Relaxed structures: InAs0.9375Sb0.0625/In0.8125Al0.1875As on AlSb(001)

Each layer is strained to the substrate's lattice, and an alloy is one quasirandom cell.

A superlattice of the two layers (Al5As47In43Sb), relaxed in r2SCAN:
96
Lattice="8.7186 0 0 0 8.7186 0 0 0 35.6426" pbc="T T T"
In 8.695 8.689 0.74
In 4.381 4.391 0.787
In 8.694 4.387 0.78
In 4.38 8.692 0.782
As 2.171 8.691 2.245
As 2.179 4.387 2.26
As 6.538 4.368 2.311
As 6.547 8.709 2.294
In 2.188 2.176 3.734
In 6.531 2.176 3.785
In 2.177 6.543 3.797
In 6.541 6.543 3.814
As 0.013 2.18 5.244
As 4.347 2.178 5.286
As 0.005 6.541 5.311
As 4.355 6.541 5.311
In 0.005 0.03 6.776
In 4.356 0.006 6.812
In 0.005 4.331 6.775
In 4.356 4.354 6.811
As 2.162 0.023 8.302
As 6.558 0.024 8.295
As 2.16 4.338 8.306
As 6.559 4.337 8.299
In 2.172 2.177 9.849
In 6.547 2.177 9.848
In 2.087 6.542 9.767
In 6.632 6.542 9.766
As 0.001 2.169 11.37
As 4.359 2.178 11.353
As 0.002 6.55 11.38
Sb 4.358 6.541 11.366
In 0.004 0.01 12.916
In 0.005 4.35 12.873
In 4.356 0.097 12.963
In 4.355 4.262 12.957
As 6.541 0.025 14.444
As 2.158 4.325 14.425
As 6.561 4.334 14.406
As 2.179 0.033 14.463
In 2.202 6.522 15.905
In 6.518 6.522 15.896
In 2.176 2.196 16.002
In 6.544 2.197 15.958
As 4.364 6.434 17.444
As 8.715 6.553 17.368
As 8.697 2.166 17.476
As 4.384 2.284 17.504
Al 4.381 4.384 18.867
In 8.692 4.396 18.882
In 4.382 8.694 18.872
In 8.688 8.68 18.938
As 2.285 4.368 20.215
As 6.429 4.471 20.316
As 2.202 8.713 20.353
As 6.505 8.609 20.453
In 2.226 2.224 21.769
In 6.497 2.22 21.775
In 2.225 6.498 21.784
Al 6.494 6.499 21.79
As 8.619 6.523 23.119
As 0.003 2.185 23.199
As 4.36 2.28 23.331
As 4.461 6.433 23.254
Al 4.377 4.372 24.674
In 8.702 4.375 24.662
In 4.375 8.698 24.683
In 8.7 8.695 24.668
As 2.283 4.37 26.038
As 6.436 4.356 26.067
As 6.531 0.002 26.193
As 2.187 8.712 26.162
In 2.224 2.224 27.623
In 6.501 2.222 27.632
In 2.223 6.499 27.613
In 6.497 6.496 27.621
As 0.002 6.518 29.044
As 8.713 2.199 29.079
As 4.372 2.284 29.211
As 4.358 6.434 29.182
In 8.696 8.699 30.539
Al 4.375 4.377 30.587
In 8.698 4.377 30.577
In 4.378 8.703 30.586
As 2.278 4.36 31.935
As 2.166 0.001 32.016
As 6.436 4.46 32.021
As 6.549 8.62 32.101
In 2.196 2.203 33.468
In 6.523 2.201 33.466
In 2.2 6.518 33.467
Al 6.521 6.521 33.458
As 8.613 6.516 34.838
As 8.717 2.199 34.942
As 4.468 6.541 34.875
As 4.361 2.18 34.977
